Relaxed structures from a DFT study of these cases:
- solid Ti(C5Me5)(C5H7N2)Cl2 (C5H7N2 has SMILES Cc1cc(C)[n-]n1); molecular crystal, 2 formula units per primitive cell
- gaseous Ti(C5Me5)(C5H7N2)Cl2 (C5H7N2 has SMILES Cc1cc(C)[n-]n1); 2 formula units per primitive cell

They can include metastable forms, forms that only their symmetry keeps from distorting, and reference structures, such as a clean host or a free molecule. Many lattices were held, and may come from another functional.

The crystal (TiC15H22N2Cl2), relaxed in rev-vdW-DF2 with the lattice free:
{"group": "P-1", "cell": {"a": 7.524, "b": 8.012, "c": 15.307, "alpha": 76.57, "beta": 85.98, "gamma": 64.83}, "sites": [["C", "2i", 0.0299, 0.9576, 0.3077], ["C", "2i", 0.0359, 0.0065, 0.2122], ["C", "2i", 0.1036, 0.8133, 0.8466], ["C", "2i", 0.1178, 0.9196, 0.6375], ["C", "2i", 0.1964, 0.7821, 0.3399], ["C", "2i", 0.2061, 0.8613, 0.185], ["C", "2i", 0.2488, 0.6768, 0.4357], ["C", "2i", 0.2711, 0.3401, 0.1616], ["C", "2i", 0.2753, 0.8562, 0.0914], ["C", "2i", 0.2815, 0.2494, 0.3127], ["C", "2i", 0.2957, 0.3523, 0.0631], ["C", "2i", 0.3071, 0.7251, 0.264], ["C", "2i", 0.3246, 0.15, 0.4091], ["C", "2i", 0.3558, 0.1838, 0.2343], ["C", "2i", 0.4979, 0.5563, 0.2656], ["Cl", "2i", 0.2164, 0.2811, 0.6346], ["Cl", "2i", 0.2272, 0.1458, 0.8673], ["H", "2i", 0.0796, 0.6928, 0.8356], ["H", "2i", 0.0827, 0.8163, 0.9182], ["H", "2i", 0.0875, 0.7961, 0.6372], ["H", "2i", 0.1145, 0.996, 0.5676], ["H", "2i", 0.1209, 0.7172, 0.4786], ["H", "2i", 0.1526, 0.9225, 0.0416], ["H", "2i", 0.1847, 0.3241, 0.0331], ["H", "2i", 0.216, 0.2325, 0.4523], ["H", "2i", 0.2579, 0.7856, 0.8321], ["H", "2i", 0.2679, 0.8647, 0.6657], ["H", "2i", 0.2808, 0.494, 0.0274], ["H", "2i", 0.3074, 0.5228, 0.4425], ["H", "2i", 0.3253, 0.009, 0.4203], ["H", "2i", 0.3635, 0.7044, 0.4629], ["H", "2i", 0.3641, 0.7098, 0.0847], ["H", "2i", 0.3693, 0.9331, 0.0736], ["H", "2i", 0.3854, 0.3974, 0.7589], ["H", "2i", 0.441, 0.2466, 0.0503], ["H", "2i", 0.4585, 0.5306, 0.6659], ["H", "2i", 0.4588, 0.0408, 0.2307], ["H", "2i", 0.4713, 0.1281, 0.4307], ["H", "2i", 0.4923, 0.4667, 0.2221], ["N", "2i", 0.1501, 0.4888, 0.1956], ["N", "2i", 0.1564, 0.4331, 0.2874], ["Ti", "2i", 0.0005, 0.2827, 0.7491]]}

A free molecule (15 C, 2 Cl, 22 H, 2 N and 1 Ti atoms), relaxed in rev-vdW-DF2:
42
pbc="F F F"
H 3.578 1.587 2.549
H 2.498 -2.283 2.182
H 3.784 -1.352 2.996
H 2.117 -1.27 3.599
H 3.459 3.615 0.434
H 2.275 3.268 -0.855
H 1.727 3.854 0.735
H -0.869 2.826 -0.807
H -1.192 2.273 -2.462
H -2.546 2.587 -1.348
H -1.918 1.239 2.187
H -0.203 0.776 2.219
H -0.72 2.199 1.29
H -3.232 -0.385 -3.299
H -1.748 0.501 -3.732
H -1.754 -1.272 -3.739
H -0.582 -2.928 1.302
H -0.54 -1.5 2.362
H -2.09 -2.292 1.999
H -3.015 -3.143 -1.255
H -1.651 -3.137 -2.4
H -1.398 -3.679 -0.732
Cl 1.079 0.409 -3.003
Cl 1.264 -2.623 -1.362
C 2.91 1.148 1.811
C 2.464 -0.186 1.766
C 2.353 1.792 0.691
N 1.694 -0.316 0.672
N 1.628 0.88 0.022
C 2.73 -1.334 2.684
C 2.46 3.206 0.226
C -1.521 2.184 -1.417
C -1.001 1.176 1.576
C -2.131 -0.385 -3.21
C -1.114 -2.003 1.571
C -1.932 -2.949 -1.354
C -1.482 0.761 -0.955
C -1.238 0.313 0.378
C -1.732 -0.391 -1.769
C -1.3 -1.114 0.382
C -1.629 -1.546 -0.941
Ti 0.522 -0.503 -0.992

A free molecule (15 C, 2 Cl, 22 H, 2 N and 1 Ti atoms), relaxed in rev-vdW-DF2:
42
pbc="F F F"
H 3.578 1.012 2.819
H 2.688 -2.665 1.452
H 3.872 -1.912 2.555
H 2.182 -2.096 3.064
H 3.378 3.502 1.198
H 2.044 3.471 0.014
H 1.697 3.607 1.757
H -0.506 -0.908 2.443
H -0.225 0.829 2.192
H -1.864 0.235 2.539
H -2.11 -3.152 0.799
H -0.767 -3.481 -0.325
H -0.438 -2.767 1.265
H -2.473 2.721 0.09
H -0.861 2.574 0.826
H -1.016 2.941 -0.907
H -1.445 -3.058 -2.421
H -3.051 -2.312 -2.621
H -1.67 -1.74 -3.586
H -3.31 1.106 -2.881
H -1.808 2.066 -2.901
H -1.892 0.539 -3.798
Cl 0.997 1.194 -2.817
Cl 1.303 -2.149 -2.013
C 2.912 0.754 2
C 2.516 -0.539 1.611
C 2.303 1.645 1.096
N 1.727 -0.411 0.53
N 1.596 0.91 0.22
C 2.832 -1.874 2.201
C 2.358 3.135 1.011
C -0.928 0.004 2
C -1.145 -2.77 0.422
C -1.444 2.356 -0.079
C -1.966 -2.107 -2.592
C -2.207 1.043 -2.873
C -1.204 -0.167 0.54
C -1.312 -1.404 -0.163
C -1.447 0.892 -0.388
C -1.658 -1.11 -1.522
C -1.751 0.306 -1.657
Ti 0.514 -0.218 -1.099
